Relaxed structures: P63/mmc Ti(0001) on P63/mmc GaS(0001)

13 cells of Ti(0001) on 9 of GaS(0001), with [2-750] along [11-20]; the film is strained by +1.6% and +1.6% in the plane and −0.9% along its normal. The learned potential PET-MAD placed the film on the substrate, for up to three pairs of terminations. DFT then relaxed up to 6 Å on each side of the interface, with the rest of the substrate held and the rest of the film rigid, and the same atoms of each slab alone.

The interface (Ga54S54Ti65), relaxed in r2SCAN+rVV10:
173
Lattice="10.7352 0 0 -5.3676 9.2969 0 0 0 44.8" pbc="T T F"
S 0 2.069 6.513
S 3.579 2.069 6.513
S 7.157 2.069 6.513
S -1.789 5.168 6.513
S 1.789 5.168 6.513
S 5.368 5.168 6.513
S -3.578 8.267 6.513
S 0 8.267 6.513
S 3.578 8.267 6.513
Ga 1.789 1.036 7.594
Ga 5.368 1.036 7.594
Ga 8.946 1.036 7.594
Ga 0 4.135 7.594
Ga 3.578 4.135 7.594
Ga 7.157 4.135 7.594
Ga -1.789 7.234 7.594
Ga 1.789 7.234 7.594
Ga 5.368 7.234 7.594
Ga 1.791 1.032 10.039
Ga 5.369 1.032 10.039
Ga 8.948 1.032 10.039
Ga 0.002 4.131 10.039
Ga 3.58 4.131 10.039
Ga 7.159 4.131 10.039
Ga -1.787 7.23 10.039
Ga 1.791 7.23 10.039
Ga 5.369 7.23 10.039
S 0 2.066 11.116
S 3.578 2.066 11.116
S 7.157 2.066 11.116
S -1.789 5.165 11.116
S 1.789 5.165 11.116
S 5.368 5.165 11.116
S -3.578 8.264 11.116
S 0 8.264 11.116
S 3.578 8.264 11.116
S 1.789 1.033 14.267
S 5.368 1.033 14.267
S 8.946 1.033 14.267
S 0 4.132 14.267
S 3.578 4.132 14.267
S 7.157 4.132 14.267
S -1.789 7.231 14.267
S 1.789 7.231 14.267
S 5.368 7.231 14.267
Ga 0 2.066 15.34
Ga 3.578 2.066 15.34
Ga 7.157 2.066 15.34
Ga -1.789 5.165 15.34
Ga 1.789 5.165 15.34
Ga 5.368 5.165 15.34
Ga -3.578 8.264 15.34
Ga 0 8.264 15.34
Ga 3.578 8.264 15.34
Ga 0 2.066 17.777
Ga 3.578 2.066 17.777
Ga 7.157 2.066 17.777
Ga -1.789 5.165 17.777
Ga 1.789 5.165 17.777
Ga 5.368 5.165 17.777
Ga -3.578 8.264 17.777
Ga 0 8.264 17.777
Ga 3.578 8.264 17.777
S 1.789 1.033 18.851
S 5.368 1.033 18.851
S 8.946 1.033 18.851
S 0 4.132 18.851
S 3.578 4.132 18.851
S 7.157 4.132 18.851
S -1.789 7.231 18.851
S 1.789 7.231 18.851
S 5.368 7.231 18.851
S 0 2.066 22.002
S 3.578 2.066 22.002
S 7.157 2.066 22.002
S -1.789 5.165 22.002
S 1.789 5.165 22.002
S 5.368 5.165 22.002
S -3.578 8.264 22.002
S 0 8.264 22.002
S 3.578 8.264 22.002
Ga -0.021 4.113 23.043
Ga -1.812 7.231 23.009
Ga 1.822 7.209 23.031
Ga 5.371 1.057 23.075
Ga 8.916 1.061 23.141
Ga 3.591 4.125 23.095
Ga 7.162 4.142 23.096
Ga 1.805 1.063 23.154
Ga 5.371 7.184 23.153
Ga -2.68 4.929 25.311
Ga 2.254 0.121 25.404
Ga 8.717 0.068 25.365
Ga 4.914 0.412 25.384
Ga 2.567 4.479 25.357
Ga 0.064 4.739 25.435
Ga -1.291 7.206 25.439
Ga 1.314 7.673 25.405
Ga 5.506 8.104 25.421
S 6.838 4.86 27.373
S -0.174 3.62 27.531
S 1.807 0.937 27.592
S 8.42 0.95 27.565
S 5.165 1.243 27.562
S 3.342 4.208 27.605
S 1.892 7.163 27.667
S 5.364 7.585 27.744
S -1.37 7.282 27.849
Ti 1.692 2.779 29.112
Ti 5.018 5.711 29.102
Ti -3.152 6.6 29.147
Ti 3.569 0.283 29.159
Ti -1.05 1.975 29.233
Ti 3.403 8.333 29.18
Ti 6.756 1.077 29.311
Ti 4.527 2.935 29.261
Ti 7.506 3.81 29.305
Ti -0.585 5.073 29.29
Ti 2.314 5.501 29.338
Ti 0.37 7.709 29.419
Ti -4.545 9.031 29.421
Ti 0.027 3.138 31.434
Ti 5.775 4.417 31.421
Ti 9.822 0.248 31.518
Ti 2.078 1.053 31.478
Ti 4.964 1.42 31.474
Ti 7.883 2.325 31.546
Ti 2.934 3.79 31.466
Ti -2.12 5.216 31.528
Ti 3.727 6.664 31.459
Ti 6.48 7.269 31.53
Ti -1.49 7.998 31.469
Ti 1.708 8.722 31.54
Ti 0.747 5.91 31.586
Ti 3.686 0.422 33.773
Ti 6.576 1.137 33.773
Ti 9.466 1.852 33.773
Ti 1.621 2.567 33.773
Ti 4.512 3.283 33.773
Ti 7.402 3.998 33.773
Ti -0.443 4.713 33.773
Ti 2.447 5.428 33.773
Ti 5.337 6.143 33.773
Ti -2.508 6.858 33.773
Ti 0.383 7.573 33.773
Ti 3.273 8.289 33.773
Ti -4.572 9.004 33.773
Ti 9.88 0.181 36.109
Ti 2.035 0.896 36.109
Ti 4.926 1.612 36.109
Ti 7.816 2.327 36.109
Ti -0.029 3.042 36.109
Ti 2.861 3.757 36.109
Ti 5.751 4.472 36.109
Ti -2.094 5.187 36.109
Ti 0.797 5.902 36.109
Ti 3.687 6.618 36.109
Ti -4.158 7.333 36.109
Ti -1.268 8.048 36.109
Ti 1.622 8.763 36.109
Ti 3.681 0.419 38.259
Ti 6.572 1.134 38.259
Ti 9.462 1.849 38.259
Ti 1.617 2.564 38.259
Ti 4.507 3.279 38.259
Ti 7.397 3.995 38.259
Ti -0.448 4.71 38.259
Ti 2.443 5.425 38.259
Ti 5.333 6.14 38.259
Ti -2.512 6.855 38.259
Ti 0.378 7.57 38.259
Ti 3.268 8.285 38.259
Ti -4.577 9.001 38.259

The strained slab of P63/mmc Ti(0001) alone (Ti65), relaxed in r2SCAN+rVV10:
65
Lattice="10.7352 0 0 -5.3676 9.2969 0 0 0 22.4" pbc="T T F"
Ti 3.69 0.455 6.745
Ti 6.58 1.173 6.748
Ti 9.468 1.89 6.747
Ti 1.625 2.603 6.748
Ti 4.514 3.319 6.748
Ti 7.404 4.032 6.746
Ti -0.439 4.747 6.747
Ti 2.448 5.463 6.747
Ti 5.34 6.179 6.748
Ti -2.506 6.895 6.748
Ti 0.385 7.608 6.748
Ti 3.275 8.324 6.745
Ti -4.569 9.037 6.747
Ti 9.88 0.219 8.87
Ti 2.037 0.933 8.87
Ti 4.925 1.649 8.871
Ti 7.816 2.365 8.873
Ti -0.028 3.079 8.873
Ti 2.862 3.795 8.872
Ti 5.753 4.51 8.872
Ti -2.094 5.224 8.87
Ti 0.796 5.94 8.873
Ti 3.687 6.656 8.871
Ti -4.159 7.37 8.873
Ti -1.268 8.086 8.873
Ti 1.623 8.8 8.872
Ti 3.681 0.46 11.201
Ti 6.572 1.175 11.201
Ti 9.462 1.891 11.201
Ti 1.617 2.606 11.201
Ti 4.507 3.321 11.201
Ti 7.397 4.036 11.201
Ti -0.447 4.751 11.201
Ti 2.443 5.466 11.201
Ti 5.333 6.181 11.201
Ti -2.512 6.897 11.201
Ti 0.378 7.612 11.201
Ti 3.269 8.327 11.201
Ti -4.576 9.042 11.201
Ti 9.876 0.22 13.537
Ti 2.031 0.935 13.537
Ti 4.921 1.65 13.537
Ti 7.811 2.365 13.537
Ti -0.034 3.08 13.537
Ti 2.857 3.795 13.537
Ti 5.747 4.511 13.537
Ti -2.098 5.226 13.537
Ti 0.792 5.941 13.537
Ti 3.682 6.656 13.537
Ti -4.162 7.371 13.537
Ti -1.272 8.086 13.537
Ti 1.618 8.802 13.537
Ti 3.677 0.457 15.686
Ti 6.567 1.172 15.686
Ti 9.457 1.887 15.686
Ti 1.613 2.603 15.686
Ti 4.503 3.318 15.686
Ti 7.393 4.033 15.686
Ti -0.452 4.748 15.686
Ti 2.438 5.463 15.686
Ti 5.329 6.178 15.686
Ti -2.516 6.894 15.686
Ti 0.374 7.609 15.686
Ti 3.264 8.324 15.686
Ti -4.581 9.039 15.686
